Relaxed surfaces of Ca5Ga6V4O24 (I4122)

Miller indices refer to the conventional cell with roughly a = 12.4 Å, c = 12.2 Å. A slab's termination, or an adsorbate's site, needn't be the most stable one. Unless it was free, the lattice is the bulk crystal's, which may come from another functional.

A (100) slab (20 Ca, 24 Ga, 96 O and 16 V atoms), relaxed in r2SCAN with the first 67 atoms held:
156
Lattice="12.1489 0 0 0 12.4022 0 0 0 28.4141" pbc="T T F"
O 7.043 1.872 11.695
O 8.143 4.329 11.695
O 2.156 8.044 11.757
O 0.881 10.56 11.757
Ca 4.556 1.507 12.118
V 10.63 1.576 12.118
V 4.556 4.625 12.118
Ca 10.63 4.694 12.118
Ga 1.488 6.31 12.086
Ga 7.624 6.31 12.15
Ga 10.63 7.742 12.118
Ca 4.556 7.773 12.118
Ca 10.63 10.83 12.118
Ga 4.556 10.861 12.118
Ga 1.549 12.293 12.086
Ga 7.562 12.293 12.15
O 2.069 1.872 12.541
O 0.968 4.329 12.541
O 6.955 8.044 12.479
O 8.231 10.56 12.479
O 11.853 0.516 12.607
O 3.333 5.685 12.607
O 9.396 6.514 12.795
O 5.79 12.089 12.795
O 10.08 2.678 13.346
O 5.106 3.523 13.346
O 11.268 8.941 13.376
O 3.918 9.663 13.376
V 1.519 3.101 13.642
Ca 1.519 9.302 13.647
Ca 7.593 3.101 13.711
Ga 7.593 9.302 13.678
O 8.108 0.609 14.019
O 7.078 5.592 14.019
O 1.055 6.817 13.967
O 1.982 11.787 13.967
O 4.041 1.199 14.61
O 11.145 5.002 14.61
O 5.02 7.453 14.603
O 10.167 11.15 14.603
O 0.296 2.612 14.703
O 2.741 3.59 14.703
O 8.827 8.625 14.906
O 6.359 9.979 14.906
Ga 4.587 9.334 15.109
Ga 10.6 9.27 15.109
V 2.949 0 15.219
Ca 6.074 0 15.219
V 9.2 0 15.219
V 0.089 6.201 15.219
V 5.986 6.201 15.219
Ca 9.112 6.201 15.219
Ga 4.587 3.069 15.328
Ga 10.6 3.133 15.328
O 6.359 2.424 15.532
O 8.827 3.777 15.532
O 2.741 8.813 15.734
O 0.296 9.791 15.734
O 10.167 1.252 15.834
O 5.02 4.949 15.834
O 11.145 7.4 15.828
O 4.041 11.203 15.828
O 7.078 6.81 16.418
O 8.108 11.793 16.418
O 1.982 0.616 16.47
O 1.055 5.585 16.47
Ca 7.593 9.302 16.726
Ca 1.518 9.304 7.528
O 2.139 7.001 7.701
O 0.899 11.605 7.7
O 7.077 0.379 7.753
O 8.107 5.826 7.751
O 11.139 1.265 8.382
O 4.048 4.937 8.381
O 10.068 7.735 8.371
O 5.118 10.869 8.371
O 3.011 2.253 8.729
O 0.028 3.948 8.73
V 3.177 6.306 8.856
V 12.009 12.299 8.856
Ca 3.066 0.046 9.029
Ca 12.121 6.155 9.029
V 8.948 6.398 8.976
V 6.238 12.205 8.978
Ga 10.684 3.043 9.105
Ga 4.501 3.161 9.105
O 0.362 8.624 9.285
Ga 10.755 9.142 9.321
Ga 4.431 9.462 9.321
O 2.675 9.98 9.286
O 4.274 7.6 9.367
O 10.913 11.004 9.366
O 5.179 1.021 9.616
O 8.891 2.652 9.558
O 6.295 3.547 9.557
O 10.007 5.176 9.61
O 0.948 0.437 10.112
O 2.09 5.766 10.112
Ca 1.518 3.099 10.176
O 7.906 6.948 10.27
O 7.282 11.654 10.27
V 7.593 3.1 10.548
Ga 1.518 9.302 10.589
Ca 7.593 9.302 10.67
O 11.25 2.673 10.939
O 3.935 3.528 10.939
O 9.94 8.971 10.934
O 5.246 9.633 10.935
O 11.877 6.555 11.413
O 3.309 12.048 11.415
O 9.426 0.508 11.618
O 5.76 5.693 11.618
Ca 1.482 3.184 16.733
Ga 7.596 3.105 16.792
V 1.526 9.338 16.823
O 3.939 2.731 17.046
O 11.309 3.446 17.063
O 5.025 8.802 17.111
O 10.015 9.695 17.093
O 5.74 0.207 17.679
O 9.446 5.918 17.656
O 11.753 11.913 17.685
O 0.961 8.069 17.801
O 2.116 10.629 17.896
O 8.041 1.761 18.029
O 7.073 4.43 18.02
Ga 1.392 12.352 18.13
Ga 1.383 6.185 18.246
Ga 7.631 6.244 18.153
O 3.194 6.511 18.164
Ga 7.587 12.302 18.187
Ga 4.761 1.604 18.311
V 10.562 10.844 18.318
Ca 10.518 1.629 18.37
Ca 4.606 4.569 18.389
Ga 10.617 4.645 18.379
V 4.5 7.699 18.397
Ca 4.538 10.761 18.411
Ca 10.628 7.793 18.472
O 8.181 7.955 18.749
O 6.963 10.574 18.749
O 0.689 1.492 18.949
O 2.285 4.011 18.9
O 5.768 6.615 18.853
O 9.366 12.008 18.902
O 11.916 5.876 18.978
O 3.188 0.772 19.079
Ga 2.224 2.324 19.416
O 11.281 9.886 19.414
O 9.798 3.495 19.501
O 4.052 8.761 19.537
O 5.375 2.739 19.563
Ca 7.618 3.123 19.799
V 7.609 9.266 19.958
O 8.899 9.757 20.787
O 6.464 8.789 20.98

A (100) slab (20 Ca, 24 Ga, 96 O and 16 V atoms), relaxed in r2SCAN with the first 50 atoms held:
156
Lattice="12.1489 0 0 0 12.4022 0 0 0 27.4222" pbc="T T F"
O 4.006 8.879 11.839
O 11.181 9.724 11.839
O 5.193 2.739 11.869
O 9.993 3.462 11.869
Ca 7.593 3.101 12.139
V 7.593 9.302 12.135
Ga 1.519 3.101 12.17
Ca 1.519 9.302 12.204
O 7.129 0.616 12.459
O 8.057 5.585 12.459
O 2.033 6.81 12.512
O 1.004 11.793 12.512
O 11.094 1.252 13.095
O 4.092 4.949 13.095
O 10.116 7.4 13.102
O 5.071 11.203 13.102
O 6.37 8.813 13.195
O 8.816 9.791 13.195
O 2.753 2.424 13.398
O 0.284 3.777 13.398
Ga 4.525 3.069 13.602
Ga 10.661 3.133 13.602
Ca 3.037 0 13.711
V 6.163 0 13.711
V 12.06 0 13.711
Ca 0 6.201 13.711
V 3.126 6.201 13.711
V 9.023 6.201 13.711
Ga 4.525 9.334 13.82
Ga 10.661 9.27 13.82
O 0.284 8.625 14.024
O 2.753 9.979 14.024
O 8.816 2.612 14.227
O 6.37 3.59 14.227
O 5.071 1.199 14.32
O 10.116 5.002 14.32
O 4.092 7.453 14.327
O 11.094 11.15 14.327
O 1.004 0.609 14.91
O 2.033 5.592 14.91
O 8.057 6.817 14.963
O 7.129 11.787 14.963
Ca 1.519 3.101 15.219
V 7.593 3.101 15.288
Ga 1.519 9.302 15.252
Ca 7.593 9.302 15.283
O 11.181 2.678 15.583
O 4.006 3.523 15.583
O 9.993 8.941 15.554
O 5.193 9.663 15.554
O 9.416 1.954 7.039
Ga 10.967 2.847 7.222
O 7.705 6.441 7.281
O 5.251 5.104 7.359
O 6.545 2.151 7.624
O 1.632 9.61 7.782
Ca 5.529 0.2 7.854
O 11.052 6.651 8.031
V 11.705 5.166 8.135
V 6.396 6.183 8.145
Ga 8.204 1.443 8.217
O 12.07 1.94 8.289
Ga 5.676 3.556 8.286
O 7.69 11.974 8.507
O 1.181 5.27 8.694
O 2.248 0.555 8.84
O 3.645 0.156 8.872
Ca 1.791 2.855 8.979
O 6.057 7.7 8.982
Ca 7.895 9.707 8.983
O 10.868 4.119 9.234
O 4.006 9.115 9.241
V 2.176 9.245 9.219
O 4.264 2.981 9.305
O 10.099 9.821 9.347
O 6.648 4.988 9.551
O 5.794 0.349 10.112
O 8.345 1.785 10.058
O 9.229 6.078 10.136
O 3.439 6.667 10.147
Ca 10.813 7.774 10.136
O 1.177 8.001 10.052
O 11.859 11.933 10.11
Ca 10.834 1.703 10.282
O 2.061 10.576 10.333
V 4.573 7.834 10.503
Ga 1.552 0.125 10.596
Ga 7.587 0.097 10.554
Ga 4.488 1.55 10.586
Ga 1.464 6.056 10.562
V 10.652 10.847 10.604
Ca 4.412 11.016 10.719
Ga 7.568 6.366 10.797
O 0.892 1.902 10.943
Ca 4.458 4.721 10.885
Ga 10.403 4.905 10.859
O 8.163 8.199 10.947
O 2.187 4.358 10.98
O 6.976 10.494 11.007
O 9.354 11.842 11.042
O 11.852 5.992 11.261
O 5.77 6.823 11.283
O 3.269 0.45 11.447
O 11.917 6.651 15.975
O 9.416 0.622 16.14
O 3.335 12.193 16.162
O 8.21 4.293 16.415
O 5.833 5.641 16.38
O 0.85 10.559 16.442
O 7.024 1.998 16.475
O 2.146 8.103 16.479
Ca 10.728 10.922 16.537
Ga 7.618 0.165 16.625
Ga 4.783 11.106 16.563
Ca 10.774 4.815 16.703
V 4.534 4.646 16.818
Ga 1.486 6.326 16.826
Ga 10.698 7.752 16.836
V 10.613 1.633 16.92
Ga 7.599 6.298 16.868
Ga 1.573 12.257 16.86
O 0.976 4.375 17.089
Ca 4.352 7.904 17.14
O 11.747 0.466 17.275
Ca 4.373 1.573 17.287
O 3.327 5.732 17.312
O 9.392 6.55 17.31
O 5.958 12.279 17.286
O 1.86 1.799 17.37
O 6.841 7.987 17.364
O 8.538 11.189 17.872
O 5.087 3.619 18.075
O 10.922 9.183 18.118
O 11.18 2.914 18.181
V 0.861 3.044 18.203
O 4.318 10.32 18.188
O 9.129 1.499 18.44
Ca 7.292 3.506 18.439
Ca 1.246 9.056 18.443
O 11.541 6.358 18.551
O 0.789 6.756 18.583
O 1.857 11.471 18.728
O 7.496 5.773 18.916
O 3.116 8.141 19.134
Ga 9.51 9.757 19.136
Ga 6.982 7.644 19.205
V 3.481 11.367 19.287
V 8.79 12.384 19.277
O 4.134 0.45 19.391
O 1.405 3.409 19.64
Ca 9.657 6.401 19.568
O 8.642 8.352 19.799
O 7.482 0.24 20.141
O 9.935 11.305 20.063
Ga 4.22 9.048 20.2
O 5.77 8.155 20.384

A (001) slab (20 Ca, 24 Ga, 96 O and 16 V atoms), relaxed in r2SCAN with the first 75 atoms held:
156
Lattice="12.4022 0 0 0 12.4022 0 0 0 29.2788" pbc="T T F"
O 3.59 0.516 11.898
O 9.979 5.888 11.887
O 2.424 6.514 11.887
O 8.813 11.887 11.898
O 8.044 3.462 12.483
O 4.359 8.941 12.483
O 1.872 2.678 12.57
O 5.592 5.002 12.606
O 6.81 7.4 12.606
O 10.53 9.724 12.57
O 11.787 1.252 12.657
O 0.616 11.15 12.657
V 3.101 1.576 13.121
Ca 9.302 1.572 13.121
Ga 12.293 3.133 13.09
Ca 3.101 4.694 13.121
Ga 9.302 4.66 13.121
Ga 3.101 7.742 13.121
Ca 9.302 7.709 13.121
Ga 0.109 9.27 13.09
Ca 3.101 10.83 13.121
V 9.302 10.826 13.121
Ga 6.31 3.133 13.152
Ga 6.092 9.27 13.152
O 6.817 1.252 13.584
O 0.609 5.002 13.635
O 11.793 7.4 13.635
O 5.585 11.15 13.584
O 4.329 2.678 13.671
O 8.073 9.724 13.671
O 10.56 3.462 13.758
O 1.843 8.941 13.758
O 2.612 0.516 14.343
O 9.791 11.887 14.343
O 8.625 5.888 14.355
O 3.777 6.514 14.355
V 6.201 0 14.551
Ca 6.201 6.201 14.639
V 0 6.201 14.728
O 0.516 2.612 14.935
O 6.514 3.777 14.924
O 5.888 8.625 14.924
O 11.887 9.791 14.935
O 8.941 1.843 15.52
O 3.462 10.56 15.52
O 5.002 0.609 15.643
O 2.678 4.329 15.608
O 9.724 8.073 15.608
O 7.4 11.793 15.643
O 11.15 5.585 15.694
O 1.252 6.817 15.694
Ga 9.27 6.092 16.127
Ga 3.133 6.31 16.127
Ga 9.27 0.109 16.189
V 1.576 3.101 16.158
Ca 4.694 3.101 16.158
Ga 7.742 3.101 16.158
Ca 10.83 3.101 16.158
Ca 1.572 9.302 16.158
Ga 4.66 9.302 16.158
Ca 7.709 9.302 16.158
V 10.826 9.302 16.158
Ga 3.133 12.293 16.189
O 11.15 0.616 16.622
O 1.252 11.787 16.622
O 2.678 1.872 16.708
O 5.002 5.592 16.673
O 7.4 6.81 16.673
O 9.724 10.53 16.708
O 8.941 4.359 16.796
O 3.462 8.044 16.796
O 6.514 2.424 17.392
O 0.516 3.59 17.381
O 11.887 8.813 17.381
O 5.888 9.979 17.392
O 11.959 4.93 7.47
O 0.443 7.472 7.47
V 0 6.201 8.361
Ca 0 0 8.546
O 5.681 3.374 8.764
O 6.722 9.028 8.764
O 11.968 2.118 8.853
O 0.435 10.284 8.853
O 3.487 1.647 9.372
O 8.915 10.755 9.372
O 9.546 4.313 9.481
O 1.312 5.595 9.541
O 11.09 6.807 9.541
O 2.856 8.089 9.481
Ca 1.333 3.214 9.81
Ca 11.069 9.188 9.81
V 4.597 2.987 9.92
Ga 10.787 3.021 9.867
Ga 1.615 9.381 9.867
V 7.806 9.415 9.92
Ca 7.654 3.305 10.114
Ga 9.462 6.043 10.134
Ga 2.941 6.36 10.134
Ca 4.748 9.097 10.114
Ga 2.969 0.101 10.222
Ga 9.433 12.301 10.222
O 9.35 1.694 10.256
O 3.531 4.319 10.287
O 8.871 8.083 10.287
O 3.052 10.708 10.256
O 1.187 0.578 10.501
O 7.471 5.655 10.514
O 4.931 6.747 10.514
O 11.216 11.824 10.501
O 5.628 2.641 11.246
O 11.995 3.69 11.241
O 0.407 8.712 11.241
O 6.774 9.762 11.246
Ca 0 6.201 11.547
V 6.201 6.201 11.507
V 0 0 11.69
V 0 0 17.616
Ca 6.201 0 17.806
V 6.201 6.201 17.786
O 8.653 0.395 17.967
O 2.629 5.652 17.982
O 9.773 6.75 17.982
O 3.75 12.008 17.967
O 0.679 1.191 18.633
O 11.723 11.211 18.633
O 6.747 4.942 18.765
O 5.655 7.46 18.765
O 10.701 3.053 18.886
O 4.316 3.538 18.924
O 8.086 8.864 18.924
O 1.702 9.349 18.886
Ga 0.075 2.871 19.096
Ga 12.328 9.531 19.096
Ga 6.316 2.931 19.158
Ca 9.119 4.752 19.195
Ca 3.283 7.65 19.195
Ga 6.086 9.471 19.158
V 2.97 4.584 19.303
V 9.432 7.819 19.303
Ga 9.339 1.634 19.359
Ga 3.063 10.768 19.359
Ca 3.118 1.29 19.592
Ca 9.284 11.112 19.592
O 8.06 2.889 19.747
O 4.342 9.513 19.747
O 5.579 1.309 19.766
O 1.636 3.497 19.849
O 10.767 8.905 19.849
O 6.823 11.093 19.766
O 10.174 0.481 20.371
O 2.229 11.921 20.371
O 3.364 5.65 20.468
O 9.038 6.752 20.468
V 6.201 0 20.96
O 7.448 0.464 21.866
O 4.954 11.938 21.866

A (101) slab (20 Ca, 24 Ga, 96 O and 16 V atoms), relaxed in r2SCAN with the first 98 atoms held:
156
Lattice="10.668 0 0 -3.4589 10.0917 0 0 0 34.2775" pbc="T T F"
O 3.23 0.984 11.928
O 9.127 1.85 11.922
O 3.336 5.622 11.986
V 1.562 0.821 12.394
Ca 3.374 3.358 12.394
Ga 5.146 5.838 12.394
Ca 6.942 8.351 12.394
O 5.529 4.056 12.802
O 1.175 2.451 12.861
O 0.083 8.31 12.866
O 3.013 8.447 13.057
Ca 5.104 0.164 13.449
V 8.698 1.408 13.542
O -0.169 4.763 13.495
Ga 8.689 5.224 13.472
Ca 1.584 6.489 13.479
O 7.024 1.854 13.601
O -2.101 9.755 13.61
O 5.475 7.076 13.73
O 5.419 9.832 13.802
O -2.307 7.005 13.856
O 4.333 2.225 14.466
Ga 6.045 3.437 14.519
O 2.398 4.434 14.505
Ga 4.278 8.336 14.465
Ga 0.584 3.433 14.618
Ga -1.111 8.28 14.563
O 9.618 2.289 14.663
O 7.624 4.439 14.767
O 0.073 9.87 15.253
O 3.085 6.891 15.358
O 0.155 7.126 15.378
O 1.695 1.999 15.499
O 4.999 4.806 15.526
O 3.095 9.74 15.481
V 3.292 1.459 15.63
Ca 6.894 6.507 15.633
V 3.364 5.218 15.712
O 6.429 2.394 16.202
O 5.268 8.269 16.221
O -2.252 8.473 16.189
O 0.148 4.148 16.309
V 6.793 0.831 16.733
Ca 8.623 3.393 16.733
Ga -0.25 5.905 16.733
Ca 1.522 8.386 16.733
O 3.656 1.8 17.246
O 8.627 5.712 17.158
O 8.39 0.993 17.265
O 2.828 4.844 17.278
Ca 1.462 2.766 17.833
V 5.064 7.814 17.837
V -2.071 9.101 17.755
O 0.468 0.423 17.941
O 5.752 0.221 17.986
O 6.092 6.478 17.968
O 0.774 6.684 18.089
O -0.398 9.379 18.109
O 3.396 7.496 18.214
O -0.731 2.787 18.7
O 7.257 3.975 18.804
Ga 7.809 5.892 18.849
Ga 9.501 0.968 18.947
Ga 2.276 5.861 18.903
Ga 4.04 0.885 19.002
O -2.5 7.933 18.962
O 5.451 9.047 19
O 1.458 4.315 19.611
O 2.461 1.609 19.737
O 5.086 2.449 19.665
O 7.687 1.381 19.866
V 6.722 2.819 19.925
O 3.993 5.402 19.857
Ga -0.333 4.048 19.994
O -1.356 5.611 19.972
Ca -0.291 7.829 19.988
Ca 3.252 9.108 20.018
O 1.097 9.815 20.41
O 6.689 6.134 20.606
O 1.918 6.999 20.601
O 10.254 0.68 20.665
Ga 1.396 0.896 21.073
Ca 3.191 3.409 21.073
V 5.021 5.971 21.073
Ca 6.833 8.508 21.073
O 7 3.368 21.544
O 4.634 7.601 21.539
O -1.68 9.206 21.481
O -0.738 3.506 21.736
Ca 8.563 5.314 22.128
Ga 4.939 0.282 22.151
Ca 8.501 1.548 22.158
V 1.488 6.558 22.221
O 3.29 9.913 22.173
O 4.817 4.814 22.288
O -0.185 7.004 22.28
O 1.725 2.135 22.409
O 1.669 4.89 22.48
O 1.49 3.175 7.531
O 5.021 3.194 7.601
V 1.497 2.635 9.016
V 5.034 3.881 9.032
O 4.042 5.373 9.099
O 2.654 1.378 9.189
Ca 5.097 7.401 9.215
O -0.228 2.193 9.53
O 6.679 4.272 9.495
O 3.091 7.666 10.034
O 0.323 9.041 10.126
O 1.856 3.986 10.164
Ga 4.136 0.819 10.255
O 4.659 2.703 10.333
Ga 7.731 5.799 10.314
Ga 2.582 5.859 10.307
Ga 9.7 0.807 10.451
O 5.141 9.445 10.484
O 0.761 6.311 11.012
O 6.145 6.626 11.043
O -1.816 7.438 10.978
O 5.858 0.501 11.118
O 0.594 0.102 11.159
V -0.175 7.816 11.193
Ga 3.35 9.011 11.235
Ca 6.813 2.807 11.349
Ca -0.181 3.979 11.328
O 8.315 4.661 11.715
O 4.612 2.113 22.635
Ga 0.462 3.412 23.097
O 7.781 7.326 23.089
Ga 5.956 3.347 23.166
O 5.826 9.674 23.185
O 2.397 7.458 23.3
Ga -1.262 8.493 23.283
Ga 4.121 8.653 23.423
O 0.372 9.564 23.361
O 7.112 2.165 24.023
O 6.922 4.808 23.988
O -0.487 4.706 24.147
O 5.092 7.173 24.132
O -0.494 2.076 24.151
Ca 3.057 1.346 24.307
V 6.677 6.593 24.326
O -2.159 9.916 24.307
V 10.303 0.318 24.453
O -0.707 7.559 24.887
O 3.462 9.352 24.999
Ca 1.406 8.488 25.309
Ga 6.573 1.005 25.448
V -0.282 5.946 25.446
Ca 8.523 3.479 25.517
O 4.756 0.79 25.619
O 7.185 6.914 25.793
O 9.726 0.052 25.906
O 1.275 6.192 25.939
O -1.22 5.274 26.636
O 7.419 1.961 26.719

A (110) slab (20 Ca, 24 Ga, 96 O and 16 V atoms), relaxed in r2SCAN with the first 99 atoms held:
156
Lattice="10.668 0 0 -3.7503 9.9871 0 0 0 34.4495" pbc="T T F"
O 7.35 4.921 11.83
O -0.432 5.066 11.83
O 2.214 0.878 12.015
O 4.703 9.109 12.015
V 1.679 2.424 12.465
Ca 3.459 4.994 12.465
V 5.239 7.563 12.465
O 0.043 2.381 12.914
O 6.874 7.606 12.914
O 4.894 1.376 13.099
O 2.023 8.611 13.099
Ca 7.087 0.633 13.545
Ca -0.17 9.354 13.545
O 8.086 2.86 13.609
Ga 7.022 4.373 13.567
Ga -0.104 5.614 13.567
O -1.169 7.127 13.609
O 2.644 3.084 13.743
O 4.273 6.903 13.743
O 5.212 4.125 13.957
O 1.706 5.862 13.957
Ga 4.459 2.491 14.557
Ga 9.666 2.579 14.602
Ga -2.748 7.408 14.602
Ga 2.459 7.496 14.557
O 9.281 0.601 14.676
O -2.363 9.386 14.676
O -0.486 4.377 14.914
O 7.404 5.61 14.914
O 3.348 1.016 15.367
O 3.57 8.971 15.367
O 6.093 1.886 15.529
O 0.825 8.101 15.529
O 0.71 2.025 15.682
Ca 1.668 4.387 15.723
Ca 5.25 5.6 15.723
O 6.208 7.962 15.682
V 1.751 0.635 15.772
V 5.167 9.352 15.772
O 3.867 3.533 16.28
O 3.051 6.454 16.28
O 8.686 2.594 16.432
O -1.769 7.393 16.432
V 7.013 2.424 16.849
Ca -1.875 4.994 16.849
V -0.095 7.563 16.849
O 6.584 4.05 17.267
O 0.334 5.937 17.267
O 1.511 0.131 17.419
O 5.407 9.856 17.419
V 3.48 3.131 17.927
V 3.438 6.856 17.927
Ca -0.061 1.89 17.976
O 1.812 3.617 18.017
O 5.105 6.37 18.017
Ca 6.979 8.097 17.976
O 6.832 1.373 18.17
O 0.085 8.614 18.17
O 3.685 1.502 18.331
O 3.233 8.485 18.331
O -0.81 3.91 18.784
O 7.728 6.077 18.784
O 4.509 3.906 19.023
O 2.409 6.081 19.023
Ga 7.974 0.056 19.142
Ga 0.692 5.025 19.096
Ga 6.226 4.962 19.096
Ga -1.056 9.931 19.142
O 9.239 1.336 19.742
O -2.321 8.651 19.742
O 1.501 1.434 19.956
O 5.417 8.553 19.956
Ga 8.835 3.117 20.131
O 7.044 3.582 20.089
O -0.126 6.405 20.089
Ga -1.917 6.87 20.131
Ca 5.31 1.864 20.153
Ca 1.608 8.123 20.153
O 6.777 0.072 20.6
O 0.141 9.915 20.6
O 1.245 4.116 20.784
O 5.673 5.871 20.784
Ca 0 0 21.234
V 1.78 2.57 21.234
V 5.138 7.417 21.234
O 3.416 2.612 21.684
O 3.502 7.375 21.684
O 9.232 3.617 21.868
O -2.315 6.37 21.868
Ga 7.105 0.62 22.337
Ca 7.04 4.361 22.315
Ca -0.122 5.626 22.315
Ga -0.188 9.367 22.337
O 6.04 2.134 22.379
O 0.877 7.853 22.379
O 0.815 1.909 22.513
O 6.103 8.078 22.513
O 8.915 0.868 22.727
O -1.998 9.119 22.727
O -0.347 1.814 7.345
O 7.265 8.173 7.345
V 0.015 2.01 8.877
V 6.903 7.977 8.877
O 1.589 1.26 9.227
O 0.257 3.791 9.22
O 6.66 6.196 9.22
O 5.329 8.728 9.227
Ca 3.191 2.802 9.286
Ca 3.727 7.185 9.286
O 9.39 1.395 9.929
O -2.472 8.592 9.929
O 4.146 1.037 10.053
O 2.772 8.95 10.053
Ga 8.06 0.046 10.368
Ga -1.143 9.941 10.368
O 4.977 3.608 10.558
Ga 0.858 4.899 10.565
Ga 6.06 5.088 10.565
O 1.941 6.379 10.558
O 7.09 1.473 11.221
O 2.117 3.607 11.165
O 4.801 6.38 11.165
O -0.172 8.514 11.221
Ga 5.278 1.798 11.3
Ga 1.64 8.189 11.3
Ca 8.877 3.037 11.499
Ca -1.959 6.95 11.499
Ga 9.576 2.537 23.332
Ga -2.658 7.45 23.332
O 3.991 0.676 23.588
Ga 4.612 2.578 23.592
O 5.171 4.5 23.604
O 1.747 5.487 23.604
Ga 2.305 7.409 23.592
O 2.927 9.311 23.588
O 8.084 3.225 24.272
O -1.166 6.763 24.272
Ca 1.946 0.952 24.452
O 2.953 2.988 24.494
O 3.965 6.999 24.494
Ca 4.971 9.035 24.452
O 0.186 3.146 24.58
O 6.732 6.841 24.58
V 1.658 4.16 24.76
V 5.26 5.827 24.76
O 5.578 2.24 25.248
O 1.34 7.747 25.248
Ca 5.334 0 25.38
V 7.291 2.401 25.622
V -0.373 7.586 25.622
O 7.774 0.739 25.729
O -0.856 9.248 25.729
O 1.739 4.716 26.243
O 5.179 5.271 26.243
O 7.531 3.114 27.048
O -0.613 6.873 27.048

A (110) slab (20 Ca, 24 Ga, 96 O and 16 V atoms), relaxed in r2SCAN with the first 99 atoms held:
156
Lattice="10.668 0 0 -3.7503 9.9871 0 0 0 34.4495" pbc="T T F"
O 7.35 4.921 11.83
O -0.432 5.066 11.83
O 2.214 0.878 12.015
O 4.703 9.109 12.015
V 1.679 2.424 12.465
Ca 3.459 4.994 12.465
V 5.239 7.563 12.465
O 0.043 2.381 12.914
O 6.874 7.606 12.914
O 4.894 1.376 13.099
O 2.023 8.611 13.099
Ca 7.087 0.633 13.545
Ca -0.17 9.354 13.545
O 8.086 2.86 13.609
Ga 7.022 4.373 13.567
Ga -0.104 5.614 13.567
O -1.169 7.127 13.609
O 2.644 3.084 13.743
O 4.273 6.903 13.743
O 5.212 4.125 13.957
O 1.706 5.862 13.957
Ga 4.459 2.491 14.557
Ga 9.666 2.579 14.602
Ga -2.748 7.408 14.602
Ga 2.459 7.496 14.557
O 9.281 0.601 14.676
O -2.363 9.386 14.676
O -0.486 4.377 14.914
O 7.404 5.61 14.914
O 3.348 1.016 15.367
O 3.57 8.971 15.367
O 6.093 1.886 15.529
O 0.825 8.101 15.529
O 0.71 2.025 15.682
Ca 1.668 4.387 15.723
Ca 5.25 5.6 15.723
O 6.208 7.962 15.682
V 1.751 0.635 15.772
V 5.167 9.352 15.772
O 3.867 3.533 16.28
O 3.051 6.454 16.28
O 8.686 2.594 16.432
O -1.769 7.393 16.432
V 7.013 2.424 16.849
Ca -1.875 4.994 16.849
V -0.095 7.563 16.849
O 6.584 4.05 17.267
O 0.334 5.937 17.267
O 1.511 0.131 17.419
O 5.407 9.856 17.419
V 3.48 3.131 17.927
V 3.438 6.856 17.927
Ca -0.061 1.89 17.976
O 1.812 3.617 18.017
O 5.105 6.37 18.017
Ca 6.979 8.097 17.976
O 6.832 1.373 18.17
O 0.085 8.614 18.17
O 3.685 1.502 18.331
O 3.233 8.485 18.331
O -0.81 3.91 18.784
O 7.728 6.077 18.784
O 4.509 3.906 19.023
O 2.409 6.081 19.023
Ga 7.974 0.056 19.142
Ga 0.692 5.025 19.096
Ga 6.226 4.962 19.096
Ga -1.056 9.931 19.142
O 9.239 1.336 19.742
O -2.321 8.651 19.742
O 1.501 1.434 19.956
O 5.417 8.553 19.956
Ga 8.835 3.117 20.131
O 7.044 3.582 20.089
O -0.126 6.405 20.089
Ga -1.917 6.87 20.131
Ca 5.31 1.864 20.153
Ca 1.608 8.123 20.153
O 6.777 0.072 20.6
O 0.141 9.915 20.6
O 1.245 4.116 20.784
O 5.673 5.871 20.784
Ca 0 0 21.234
V 1.78 2.57 21.234
V 5.138 7.417 21.234
O 3.416 2.612 21.684
O 3.502 7.375 21.684
O 9.232 3.617 21.868
O -2.315 6.37 21.868
Ga 7.105 0.62 22.337
Ca 7.04 4.361 22.315
Ca -0.122 5.626 22.315
Ga -0.188 9.367 22.337
O 6.04 2.134 22.379
O 0.877 7.853 22.379
O 0.815 1.909 22.513
O 6.103 8.078 22.513
O 8.915 0.868 22.727
O -1.998 9.119 22.727
O -0.376 1.828 7.381
O 7.294 8.159 7.381
V -0.009 1.995 8.915
V 6.926 7.992 8.915
O 1.597 1.313 9.223
O 5.321 8.674 9.223
Ca 3.242 2.843 9.258
O 0.081 3.76 9.322
O 6.837 6.228 9.322
Ca 3.675 7.144 9.258
O 4.157 1.053 10.047
O 9.408 1.314 9.963
O -2.49 8.673 9.963
O 2.76 8.934 10.047
Ga 8.039 0.016 10.365
Ga -1.122 9.971 10.365
O 4.987 3.611 10.599
Ga 0.85 4.895 10.559
Ga 6.068 5.092 10.559
O 1.931 6.377 10.599
O 7.095 1.462 11.216
O 2.105 3.597 11.159
O 4.812 6.39 11.159
O -0.177 8.525 11.216
Ga 5.287 1.806 11.305
Ga 1.631 8.182 11.305
Ca 8.88 3.045 11.473
Ca -1.962 6.942 11.473
Ga 9.581 2.535 23.328
Ga -2.663 7.452 23.328
O 3.992 0.676 23.588
Ga 4.613 2.577 23.591
O 5.172 4.499 23.606
O 1.746 5.488 23.606
Ga 2.305 7.41 23.591
O 2.926 9.311 23.588
O 8.091 3.221 24.276
O -1.173 6.766 24.276
Ca 1.947 0.953 24.451
O 2.955 2.988 24.493
O 3.963 6.999 24.493
Ca 4.971 9.034 24.451
O 0.188 3.143 24.581
O 6.729 6.844 24.581
V 1.66 4.16 24.761
V 5.257 5.827 24.761
O 5.583 2.242 25.249
O 1.335 7.745 25.249
Ca 5.334 0 25.379
V 7.296 2.396 25.625
V -0.378 7.591 25.625
O 7.775 0.733 25.73
O -0.857 9.254 25.73
O 1.741 4.712 26.244
O 5.176 5.275 26.244
O 7.539 3.108 27.051
O -0.621 6.879 27.051
